Relaxed structures from a DFT study of a Si dangling bond (backed by three Si, a centre of the Pb family) near the interface of SiO2 on Si(001) under 1.5% biaxial compression

They can include metastable forms and reference structures, such as a clean host or a free molecule. Learned potentials proposed many of the starting structures, and made any amorphous part.

A periodic cell (H5O69Si133, charge -1), relaxed in r2SCAN:
207
Lattice="10.7253 0 0 0 10.7253 0 0.5164 0.1638 30.357" pbc="T T T"
O 2.777 8.06 0.132
O 8.191 2.662 0.226
Si 4.36 4.029 0.615
Si 1.627 6.978 0.598
Si 3.89 9.176 0.613
Si 1.275 1.297 0.72
Si 7.145 1.516 0.781
Si 9.304 3.727 0.81
Si 7.335 7.254 0.778
Si 9.005 8.957 0.773
Si 2.778 5.304 1.844
Si 2.805 0.044 1.969
Si 8.213 5.434 1.987
Si 0.105 8.079 1.992
Si 5.492 8.084 1.967
Si 5.602 2.722 2.076
Si 8.182 10.675 2.137
Si 10.76 2.582 2.197
Si 4.155 6.644 3.283
Si 4.172 1.362 3.365
Si 1.475 4.02 3.354
Si 6.898 4.094 3.432
Si 9.58 6.687 3.416
Si 1.455 9.428 3.37
Si 6.738 9.412 3.455
Si 9.49 1.246 3.565
Si 2.821 2.693 4.745
Si 2.82 8.023 4.678
Si 8.163 8.038 4.746
Si 5.453 0.037 4.824
Si 8.174 2.695 4.821
Si 0.172 5.348 4.79
Si 5.483 5.382 4.765
Si 0.161 10.678 4.864
Si 4.158 4.028 6.142
Si 1.51 6.713 6.133
Si 4.118 9.363 6.133
Si 1.493 1.351 6.163
Si 6.818 1.367 6.186
Si 9.548 4.011 6.172
Si 6.833 6.713 6.151
Si 9.498 9.347 6.177
Si 5.486 2.703 7.546
Si 2.833 5.373 7.529
Si 8.182 5.354 7.517
Si 0.14 8.018 7.523
Si 5.486 8.055 7.524
Si 2.804 10.711 7.528
Si 8.174 10.729 7.537
Si 0.148 2.67 7.554
Si 4.144 1.343 8.889
Si 9.517 1.333 8.934
Si 1.499 4.016 8.907
Si 6.85 4.027 8.92
Si 4.168 6.71 8.928
Si 9.535 6.676 8.897
Si 1.459 9.374 8.909
Si 6.82 9.4 8.911
Si 8.177 8.025 10.239
Si 2.838 2.681 10.29
Si 8.173 2.68 10.314
Si 10.875 5.336 10.275
Si 5.521 5.366 10.3
Si 2.81 8.055 10.298
Si 10.859 10.709 10.302
Si 5.471 10.758 10.274
Si 9.485 9.351 11.635
Si 1.504 1.328 11.657
Si 6.775 1.369 11.684
Si 4.188 4.018 11.681
Si 9.546 4.017 11.677
Si 1.49 6.663 11.658
Si 6.869 6.711 11.668
Si 4.142 9.433 11.667
Si 10.901 2.66 13.022
Si 10.813 7.971 12.985
Si 5.517 8.091 12.983
Si 8.073 10.658 12.967
Si 5.477 2.712 13.146
Si 2.882 5.373 13.054
Si 8.211 5.363 13.059
Si 2.821 10.755 13.102
Si 9.446 1.273 14.228
Si 1.458 9.263 14.31
Si 1.562 3.983 14.398
Si 4.228 6.796 14.396
Si 6.877 4.088 14.493
Si 9.528 6.688 14.482
Si 6.773 9.387 14.467
Si 4.165 1.344 14.57
Si 10.746 10.577 15.548
Si 8.238 2.616 15.707
Si 10.963 5.335 15.752
Si 5.721 5.675 15.823
Si 2.889 8.146 15.766
Si 8.15 8.055 15.829
Si 3.02 2.895 15.938
Si 5.413 10.647 15.95
O 1.039 0.941 16.226
Si 9.939 3.63 16.948
Si 4.188 4.541 17.035
Si 1.817 6.515 17.039
Si 7.114 1.105 17.11
Si 9.297 9.605 17.094
Si 3.68 9.735 17.284
Si 0.797 2.006 17.419
O 2.314 2.592 17.451
Si 6.778 7.062 17.468
O 2.998 5.524 17.589
O 8.234 10.738 17.623
O 4.942 3.947 18.35
H 9.522 4.016 18.303
O 6.658 1.935 18.448
O 1.117 7.109 18.386
Si 5.175 8.482 18.519
O 9.873 8.882 18.453
O 10.979 1.195 18.714
Si 6.221 3.34 19.104
O 9.454 6.323 19.141
Si 10.508 7.558 19.145
O 7.464 4.383 19.151
Si 7.87 5.957 19.325
O 5.907 9.669 19.454
O 4.614 7.418 19.688
Si 10.709 1.22 20.298
O 5.753 3.084 20.617
O 9.131 1.16 20.709
O 10.93 7.962 20.657
O 0.599 2.592 20.855
O 7.638 6.273 20.927
Si 5.52 10.243 20.915
O 0.683 10.619 20.922
O 4.516 0.783 20.967
O 3.172 2.987 21.263
Si 4.44 7.534 21.29
Si 4.616 2.32 21.457
Si 10.775 9.28 21.572
O 6.869 10.75 21.638
O 1.438 4.903 21.731
O 2.927 7.142 21.709
O 4.799 9.049 21.747
Si 8.437 0.218 21.839
Si 1.681 3.291 21.81
O 9.182 9.508 21.801
O 5.391 6.527 22.126
Si 6.903 6.023 22.348
Si 2.245 5.993 22.603
O 6.919 4.469 22.83
O 5.112 2.474 23.001
O 0.777 9.074 22.993
O 8.659 0.863 23.305
O 1.423 2.689 23.29
O 3.388 5.155 23.391
O 7.554 6.874 23.575
Si 6.131 3.443 23.809
O 1.321 6.636 23.758
H 1.897 3.055 24.042
Si 0.637 8.025 24.202
O 9.827 7.716 24.504
Si 7.986 1.145 24.735
O 7.142 2.517 24.661
O 5.303 4.313 24.902
Si 3.858 5.021 24.917
Si 8.416 7.105 24.919
O 7.035 10.623 25.183
O 1.312 8.641 25.515
O 2.733 4.064 25.598
O 3.947 6.459 25.635
O 8.606 5.7 25.725
O 9.187 1.342 25.8
O 7.758 8.177 25.944
O 5.262 8.744 26.042
Si 6.74 9.402 26.207
H 2.802 10.538 26.265
O 0.73 2.613 26.465
Si 4.397 7.553 26.735
Si 2.063 9.365 26.74
Si 9.959 2.175 26.935
Si 2.013 3.478 26.914
O 9.151 3.545 27.246
Si 8.819 5.131 27.225
O 3.09 8.261 27.369
O 3.056 2.512 27.677
O 5.18 4.099 27.716
O 6.871 9.993 27.719
O 0.985 9.829 27.849
O 1.636 4.712 27.881
O 10.041 5.954 27.933
O 5.247 6.77 27.875
O 5.349 1.402 28.017
O 7.472 5.356 28.077
O 10.101 1.197 28.221
Si 4.514 2.746 28.325
Si 5.903 5.39 28.407
Si 6.094 0.187 28.798
Si 0.566 5.449 28.84
Si 10.803 10.629 28.911
O 1.334 6.642 29.608
O 9.724 9.602 29.552
O 5.019 10.002 29.598
H 7.576 7.186 29.7
O 7.124 0.864 29.83
O 4.406 3.009 29.919
O 10.72 4.375 29.895
O 5.687 5.275 30.017
H 2.307 2.455 30.133
O 0.956 0.372 30.179

A periodic cell (H5O69Si133, net moment 1 μB), relaxed in r2SCAN:
207
Lattice="10.7253 0 0 0 10.7253 0 0.5164 0.1638 30.357" pbc="T T T"
O 2.775 8.064 0.134
O 8.189 2.666 0.226
Si 4.359 4.03 0.614
Si 1.626 6.981 0.596
Si 3.889 9.18 0.609
Si 1.272 1.298 0.717
Si 7.144 1.519 0.778
Si 9.303 3.729 0.808
Si 7.331 7.255 0.774
Si 9 8.956 0.771
Si 2.776 5.307 1.84
Si 2.804 0.048 1.966
Si 8.21 5.436 1.982
Si 0.101 8.081 1.987
Si 5.49 8.086 1.962
Si 5.601 2.723 2.074
Si 8.182 10.677 2.134
Si 10.759 2.585 2.194
Si 1.473 4.024 3.349
Si 4.152 6.647 3.277
Si 4.17 1.365 3.36
Si 6.895 4.098 3.426
Si 9.576 6.69 3.41
Si 1.452 9.431 3.363
Si 6.735 9.415 3.448
Si 9.489 1.249 3.56
Si 2.818 2.696 4.737
Si 2.816 8.026 4.669
Si 8.159 8.041 4.738
Si 5.45 0.04 4.816
Si 8.171 2.697 4.813
Si 0.169 5.351 4.782
Si 5.479 5.385 4.757
Si 0.159 10.681 4.858
Si 4.154 4.032 6.133
Si 1.505 6.717 6.123
Si 6.83 6.716 6.141
Si 4.113 9.365 6.121
Si 1.491 1.353 6.154
Si 6.815 1.371 6.176
Si 9.545 4.013 6.162
Si 9.493 9.35 6.168
Si 0.144 2.671 7.542
Si 5.482 2.707 7.535
Si 2.827 5.377 7.517
Si 8.178 5.357 7.505
Si 0.135 8.021 7.512
Si 5.48 8.059 7.511
Si 2.803 10.714 7.517
Si 8.17 10.733 7.525
Si 4.143 1.346 8.877
Si 9.513 1.337 8.921
Si 1.492 4.019 8.892
Si 6.847 4.03 8.906
Si 4.162 6.714 8.914
Si 9.529 6.679 8.885
Si 1.455 9.378 8.894
Si 6.813 9.404 8.895
Si 8.167 8.028 10.221
Si 2.832 2.683 10.272
Si 8.172 2.686 10.301
Si 10.867 5.336 10.261
Si 5.515 5.37 10.282
Si 2.802 8.056 10.282
Si 10.856 10.711 10.285
Si 5.474 10.765 10.263
Si 1.495 1.335 11.64
Si 1.484 6.659 11.64
Si 9.481 9.348 11.611
Si 4.135 9.439 11.641
Si 6.783 1.373 11.674
Si 4.187 4.017 11.657
Si 9.54 4.022 11.669
Si 6.864 6.71 11.652
Si 10.899 2.668 13.012
Si 2.872 5.359 13.031
Si 10.788 7.953 12.96
Si 5.507 8.1 12.955
Si 8.102 10.674 12.954
Si 5.484 2.727 13.124
Si 8.201 5.367 13.051
Si 2.814 10.759 13.074
Si 9.461 1.29 14.242
Si 1.411 9.285 14.256
Si 1.55 3.989 14.395
Si 4.232 6.778 14.353
Si 6.792 9.381 14.418
Si 4.141 1.378 14.526
Si 6.868 4.099 14.492
Si 9.51 6.687 14.483
Si 10.741 10.574 15.56
Si 8.239 2.633 15.707
Si 2.782 8.062 15.67
Si 10.935 5.318 15.756
Si 5.701 5.68 15.823
Si 8.138 8.066 15.828
Si 3.018 2.909 15.929
Si 5.485 10.729 15.855
O 1.107 0.83 16.297
Si 9.96 3.59 16.956
Si 4.178 4.548 17.044
Si 7.137 1.132 17.12
Si 1.774 6.481 17.054
Si 3.914 9.501 17.061
Si 9.284 9.604 17.1
Si 0.827 1.96 17.428
O 2.34 2.56 17.446
Si 6.793 7.04 17.465
O 2.983 5.528 17.6
O 8.225 10.742 17.632
H 9.571 3.961 18.326
O 6.632 1.933 18.447
O 4.94 3.959 18.352
O 1.109 7.131 18.386
O 9.854 8.876 18.454
Si 5.239 8.437 18.612
O 10.998 1.19 18.738
Si 6.213 3.343 19.113
O 7.471 4.37 19.134
O 9.453 6.314 19.139
Si 10.496 7.561 19.158
Si 7.877 5.937 19.341
O 5.881 9.688 19.483
O 4.62 7.408 19.743
Si 10.716 1.224 20.325
O 5.751 3.09 20.623
O 9.135 1.163 20.719
O 10.919 7.967 20.663
O 0.606 2.598 20.868
O 7.621 6.26 20.928
O 0.686 10.616 20.936
O 4.509 0.797 20.982
Si 5.515 10.262 20.96
O 3.172 3.005 21.266
Si 4.439 7.536 21.356
Si 4.611 2.337 21.476
Si 10.773 9.28 21.592
O 1.433 4.913 21.747
O 2.924 7.15 21.744
O 6.873 10.764 21.65
Si 1.683 3.302 21.829
O 4.798 9.06 21.779
O 9.18 9.514 21.812
Si 8.444 0.229 21.861
O 5.405 6.538 22.172
Si 6.917 6.019 22.374
Si 2.236 5.995 22.636
O 6.926 4.464 22.842
O 5.113 2.484 23.013
O 0.782 9.066 23.001
O 8.665 0.876 23.319
O 1.433 2.689 23.302
O 3.387 5.156 23.405
O 7.596 6.875 23.573
Si 6.135 3.445 23.831
O 1.309 6.635 23.785
H 1.893 3.055 24.064
Si 0.645 8.036 24.23
O 9.835 7.748 24.545
O 7.138 2.512 24.678
Si 7.987 1.142 24.755
O 5.307 4.325 24.912
Si 3.857 5.022 24.936
Si 8.429 7.108 24.939
O 7.039 10.612 25.18
O 1.345 8.666 25.517
O 2.732 4.057 25.602
O 3.938 6.462 25.647
O 8.618 5.696 25.727
O 9.186 1.336 25.818
O 7.742 8.165 25.955
O 5.253 8.747 26.045
Si 6.733 9.399 26.214
H 2.824 10.554 26.305
O 0.729 2.61 26.47
Si 4.394 7.556 26.748
Si 2.078 9.379 26.762
Si 9.96 2.175 26.949
Si 2.011 3.474 26.922
Si 8.822 5.13 27.232
O 9.151 3.544 27.254
O 3.091 8.264 27.39
O 3.055 2.508 27.683
O 5.174 4.104 27.719
O 6.869 9.995 27.721
O 1.637 4.712 27.884
O 10.041 5.955 27.937
O 5.25 6.773 27.882
O 0.983 9.832 27.857
O 5.353 1.408 28.017
O 7.471 5.357 28.076
O 10.104 1.202 28.237
Si 4.513 2.747 28.328
Si 5.903 5.391 28.41
Si 6.093 0.191 28.799
Si 0.567 5.451 28.841
Si 10.799 10.628 28.92
O 1.335 6.646 29.607
O 9.717 9.6 29.552
O 5.015 10.008 29.597
H 7.573 7.188 29.696
O 7.123 0.863 29.833
O 4.402 3.009 29.923
O 10.723 4.378 29.898
O 5.69 5.274 30.021
H 2.298 2.448 30.12
O 0.946 0.362 30.196

A periodic cell (H5O69Si133, charge +1), relaxed in r2SCAN:
207
Lattice="10.7253 0 0 0 10.7253 0 0.5164 0.1638 30.357" pbc="T T T"
O 2.775 8.065 0.136
O 8.19 2.667 0.225
Si 4.356 4.03 0.608
Si 1.624 6.983 0.588
Si 3.888 9.182 0.603
Si 1.268 1.294 0.71
Si 7.144 1.52 0.771
Si 9.305 3.73 0.801
Si 7.327 7.252 0.765
Si 8.995 8.954 0.762
Si 2.775 5.309 1.836
Si 2.803 0.049 1.962
Si 8.208 5.436 1.976
Si 0.098 8.082 1.981
Si 5.49 8.086 1.956
Si 5.599 2.723 2.068
Si 8.182 10.677 2.128
Si 0.037 2.588 2.189
Si 1.472 4.027 3.343
Si 4.15 6.649 3.269
Si 4.169 1.366 3.353
Si 6.893 4.098 3.417
Si 9.575 6.69 3.401
Si 1.45 9.432 3.353
Si 6.734 9.416 3.44
Si 9.489 1.25 3.55
Si 2.817 2.698 4.731
Si 5.478 5.387 4.75
Si 2.814 8.028 4.663
Si 8.159 8.042 4.731
Si 5.449 0.041 4.809
Si 8.17 2.699 4.806
Si 0.167 5.352 4.776
Si 0.158 10.681 4.852
Si 1.49 1.354 6.144
Si 4.153 4.034 6.123
Si 1.503 6.718 6.115
Si 6.828 6.717 6.132
Si 4.112 9.367 6.112
Si 6.814 1.371 6.166
Si 9.544 4.014 6.153
Si 9.492 9.352 6.16
Si 0.143 2.671 7.534
Si 5.481 2.709 7.527
Si 2.825 5.377 7.511
Si 8.177 5.359 7.497
Si 0.134 8.023 7.507
Si 5.479 8.059 7.504
Si 2.803 10.715 7.511
Si 8.169 10.735 7.519
Si 4.143 1.349 8.868
Si 9.512 1.339 8.912
Si 1.49 4.019 8.883
Si 6.847 4.031 8.895
Si 4.16 6.714 8.904
Si 9.527 6.679 8.876
Si 1.454 9.379 8.886
Si 6.811 9.405 8.885
Si 8.164 8.029 10.215
Si 2.83 2.684 10.267
Si 8.173 2.691 10.294
Si 10.863 5.335 10.254
Si 5.512 5.369 10.276
Si 2.799 8.055 10.276
Si 10.855 10.712 10.279
Si 5.476 10.768 10.255
Si 1.489 1.34 11.63
Si 4.189 4.015 11.65
Si 1.481 6.655 11.63
Si 6.865 6.706 11.642
Si 9.483 9.345 11.602
Si 4.133 9.443 11.625
Si 6.787 1.377 11.664
Si 9.538 4.023 11.665
Si 5.502 8.104 12.947
Si 8.115 10.685 12.947
Si 10.898 2.67 13.013
Si 2.863 5.353 13.026
Si 10.781 7.943 12.954
Si 5.487 2.726 13.119
Si 8.196 5.368 13.054
Si 2.813 10.759 13.063
Si 9.47 1.292 14.248
Si 1.402 9.294 14.232
Si 4.242 6.762 14.333
Si 1.547 3.988 14.397
Si 6.808 9.374 14.392
Si 4.129 1.384 14.508
Si 6.868 4.093 14.492
Si 9.508 6.683 14.486
Si 10.746 10.567 15.57
Si 8.246 2.634 15.716
Si 2.742 8.03 15.65
Si 10.925 5.307 15.767
Si 5.692 5.674 15.825
Si 8.137 8.075 15.834
Si 5.511 10.754 15.836
Si 3.02 2.908 15.932
O 1.131 0.794 16.316
Si 4.048 9.367 16.942
Si 9.969 3.574 16.973
Si 7.151 1.141 17.137
Si 4.173 4.544 17.055
Si 1.757 6.463 17.075
Si 9.286 9.606 17.11
Si 0.841 1.935 17.439
O 2.352 2.542 17.446
Si 6.786 7.039 17.449
O 2.98 5.526 17.609
O 8.227 10.742 17.643
H 9.588 3.94 18.348
O 4.934 3.955 18.359
O 1.102 7.128 18.398
O 6.628 1.937 18.455
O 9.858 8.88 18.458
O 11.003 1.175 18.745
Si 5.244 8.436 18.664
Si 6.209 3.346 19.124
O 7.463 4.381 19.116
O 9.434 6.325 19.128
Si 10.489 7.564 19.173
Si 7.867 5.94 19.359
O 5.86 9.708 19.494
O 4.624 7.405 19.769
Si 10.723 1.221 20.338
O 5.757 3.099 20.634
O 9.141 1.166 20.726
O 10.907 7.965 20.675
O 0.621 2.599 20.858
O 7.606 6.262 20.934
O 0.691 10.61 20.943
O 4.506 0.812 20.996
Si 5.509 10.278 20.987
O 3.178 3.026 21.265
Si 4.435 7.54 21.391
Si 4.612 2.354 21.493
Si 10.772 9.28 21.61
O 6.878 10.77 21.652
Si 1.686 3.308 21.833
O 1.427 4.918 21.755
O 2.919 7.152 21.757
O 4.791 9.07 21.79
O 9.18 9.52 21.825
Si 8.448 0.237 21.874
O 5.409 6.55 22.198
Si 6.919 6.023 22.396
Si 2.23 5.994 22.652
O 6.929 4.467 22.852
O 5.115 2.494 23.025
O 0.788 9.062 23.011
O 8.663 0.892 23.326
O 1.437 2.68 23.297
O 3.387 5.157 23.41
O 7.615 6.884 23.574
Si 6.138 3.452 23.85
O 1.307 6.635 23.8
H 1.885 3.042 24.068
Si 0.651 8.039 24.249
O 9.841 7.758 24.567
O 7.137 2.517 24.694
Si 7.985 1.144 24.767
O 5.31 4.339 24.92
Si 3.853 5.024 24.944
Si 8.436 7.112 24.952
O 7.036 10.61 25.175
O 1.361 8.675 25.524
O 2.732 4.05 25.6
O 8.617 5.695 25.73
O 3.924 6.464 25.655
O 9.182 1.329 25.83
O 7.739 8.165 25.962
O 5.25 8.745 26.038
Si 6.728 9.399 26.212
H 2.835 10.564 26.319
O 0.726 2.606 26.466
Si 4.392 7.559 26.751
Si 2.089 9.388 26.773
Si 2.007 3.47 26.92
Si 9.961 2.174 26.954
Si 8.82 5.129 27.235
O 9.153 3.544 27.257
O 3.098 8.272 27.403
O 3.05 2.506 27.685
O 5.165 4.107 27.721
O 6.864 9.997 27.717
O 1.634 4.712 27.877
O 10.037 5.958 27.94
O 5.254 6.776 27.881
O 0.99 9.838 27.866
O 5.353 1.414 28.016
O 7.469 5.352 28.079
O 10.108 1.208 28.248
Si 4.507 2.749 28.327
Si 5.901 5.392 28.407
Si 6.09 0.195 28.793
Si 0.567 5.453 28.835
Si 10.797 10.628 28.922
O 9.71 9.596 29.545
O 1.337 6.646 29.602
O 5.012 10.013 29.595
H 7.568 7.185 29.688
O 7.123 0.862 29.83
O 4.394 3.009 29.924
O 10.728 4.381 29.899
O 5.687 5.277 30.021
H 2.288 2.434 30.099
O 0.929 0.351 30.216

A periodic cell (H5O69Si133, charge +1), relaxed in r2SCAN:
207
Lattice="10.7253 0 0 0 10.7253 0 0.5164 0.1638 30.357" pbc="T T T"
O 2.774 8.066 0.137
O 8.192 2.665 0.228
Si 4.357 4.03 0.601
Si 1.623 6.983 0.583
Si 3.889 9.183 0.6
Si 1.267 1.292 0.702
Si 7.144 1.518 0.766
Si 9.306 3.731 0.799
Si 7.326 7.25 0.762
Si 8.993 8.954 0.756
Si 2.777 5.31 1.837
Si 2.801 0.05 1.961
Si 8.207 5.436 1.978
Si 0.096 8.083 1.982
Si 5.49 8.086 1.957
Si 5.598 2.723 2.068
Si 8.183 10.676 2.13
Si 0.042 2.588 2.187
Si 1.474 4.028 3.342
Si 4.15 6.65 3.268
Si 4.168 1.366 3.351
Si 6.891 4.098 3.415
Si 9.574 6.691 3.402
Si 1.449 9.432 3.351
Si 6.735 9.416 3.441
Si 9.49 1.253 3.546
Si 2.817 2.698 4.735
Si 2.814 8.029 4.668
Si 8.159 8.042 4.737
Si 5.449 0.042 4.812
Si 8.169 2.7 4.809
Si 0.167 5.353 4.779
Si 5.478 5.389 4.754
Si 0.157 10.682 4.854
Si 1.489 1.354 6.145
Si 4.154 4.035 6.125
Si 1.503 6.718 6.117
Si 6.828 6.718 6.135
Si 4.113 9.368 6.114
Si 6.814 1.371 6.168
Si 9.544 4.016 6.154
Si 9.493 9.353 6.162
Si 0.143 2.673 7.54
Si 5.482 2.71 7.533
Si 2.825 5.378 7.517
Si 8.178 5.359 7.504
Si 0.135 8.024 7.513
Si 5.478 8.06 7.51
Si 2.803 10.716 7.517
Si 8.169 10.736 7.525
Si 9.512 1.339 8.916
Si 4.142 1.35 8.871
Si 1.491 4.019 8.887
Si 6.847 4.032 8.901
Si 4.16 6.715 8.909
Si 9.528 6.68 8.88
Si 1.456 9.38 8.891
Si 6.811 9.406 8.89
Si 8.165 8.03 10.223
Si 2.831 2.685 10.275
Si 8.172 2.69 10.303
Si 10.865 5.337 10.262
Si 5.514 5.371 10.283
Si 2.801 8.056 10.285
Si 10.856 10.713 10.287
Si 5.474 10.768 10.263
Si 1.493 1.338 11.637
Si 1.483 6.657 11.639
Si 6.865 6.709 11.649
Si 9.482 9.348 11.609
Si 4.134 9.442 11.636
Si 6.785 1.377 11.671
Si 4.189 4.018 11.655
Si 9.54 4.023 11.669
Si 10.899 2.669 13.019
Si 2.869 5.356 13.035
Si 10.784 7.949 12.962
Si 5.506 8.103 12.958
Si 8.107 10.679 12.956
Si 5.486 2.729 13.127
Si 8.199 5.369 13.059
Si 2.813 10.76 13.075
Si 9.464 1.291 14.247
Si 1.408 9.288 14.248
Si 4.237 6.771 14.348
Si 1.549 3.989 14.401
Si 6.8 9.379 14.41
Si 4.137 1.382 14.52
Si 6.869 4.097 14.497
Si 9.51 6.686 14.49
Si 10.744 10.57 15.569
Si 8.245 2.634 15.718
Si 2.766 8.048 15.666
Si 10.931 5.313 15.768
Si 5.698 5.68 15.831
Si 8.137 8.07 15.837
Si 3.022 2.909 15.937
Si 5.497 10.741 15.85
O 1.119 0.818 16.3
Si 9.966 3.582 16.971
Si 3.971 9.446 17.014
Si 7.143 1.136 17.133
Si 4.178 4.547 17.057
Si 1.767 6.475 17.07
Si 9.287 9.605 17.112
Si 0.836 1.945 17.437
O 2.348 2.548 17.449
Si 6.792 7.039 17.464
O 2.982 5.527 17.607
O 8.226 10.742 17.638
H 9.582 3.95 18.343
O 4.94 3.959 18.36
O 1.107 7.134 18.395
O 6.629 1.935 18.453
O 9.856 8.877 18.461
Si 5.244 8.437 18.642
O 10.999 1.172 18.738
Si 6.213 3.344 19.124
O 7.471 4.373 19.125
O 9.447 6.318 19.135
Si 10.494 7.563 19.173
Si 7.877 5.936 19.354
O 5.874 9.698 19.489
O 4.621 7.407 19.755
Si 10.721 1.22 20.33
O 5.757 3.094 20.632
O 9.14 1.163 20.721
O 10.915 7.966 20.675
O 0.617 2.6 20.85
O 7.616 6.26 20.933
O 0.693 10.613 20.941
O 4.51 0.803 20.989
Si 5.514 10.269 20.976
O 3.177 3.015 21.263
Si 4.437 7.537 21.374
Si 4.612 2.344 21.487
Si 10.776 9.282 21.607
O 1.431 4.915 21.744
O 2.92 7.152 21.748
O 6.878 10.766 21.653
Si 1.685 3.304 21.824
O 4.798 9.062 21.785
O 9.184 9.519 21.823
Si 8.449 0.234 21.869
O 5.405 6.539 22.181
Si 6.916 6.018 22.386
Si 2.232 5.993 22.639
O 6.928 4.463 22.848
O 5.114 2.487 23.022
O 0.789 9.066 23.011
O 8.665 0.89 23.322
O 1.429 2.682 23.29
O 3.386 5.156 23.403
O 7.599 6.879 23.574
Si 6.136 3.448 23.842
O 1.307 6.632 23.79
H 1.886 3.043 24.057
Si 0.647 8.033 24.239
O 9.836 7.749 24.551
O 7.136 2.515 24.691
Si 7.985 1.144 24.759
O 5.308 4.333 24.916
Si 3.854 5.024 24.935
Si 8.431 7.108 24.942
O 7.038 10.609 25.174
O 1.346 8.659 25.528
O 2.732 4.053 25.597
O 3.928 6.462 25.649
O 8.615 5.693 25.726
O 9.181 1.33 25.827
O 7.741 8.162 25.959
O 5.252 8.745 26.037
Si 6.732 9.396 26.206
H 2.823 10.557 26.303
O 0.726 2.607 26.465
Si 4.393 7.558 26.745
Si 2.083 9.38 26.765
Si 9.96 2.174 26.949
Si 2.008 3.47 26.914
Si 8.82 5.128 27.229
O 9.154 3.544 27.26
O 3.099 8.27 27.397
O 3.051 2.506 27.68
O 5.17 4.105 27.719
O 6.867 9.994 27.715
O 1.636 4.709 27.879
O 10.037 5.958 27.937
O 5.252 6.776 27.879
O 0.993 9.834 27.867
O 5.354 1.412 28.016
O 7.471 5.354 28.079
O 10.108 1.207 28.244
Si 4.508 2.748 28.321
Si 5.902 5.392 28.402
Si 6.092 0.192 28.788
Si 0.567 5.453 28.83
Si 10.796 10.626 28.917
O 9.708 9.595 29.541
O 1.337 6.646 29.599
O 5.015 10.012 29.595
H 7.566 7.182 29.686
O 7.125 0.86 29.828
O 4.392 3.01 29.921
O 10.728 4.385 29.899
O 5.688 5.277 30.018
H 2.287 2.429 30.09
O 0.923 0.348 30.216
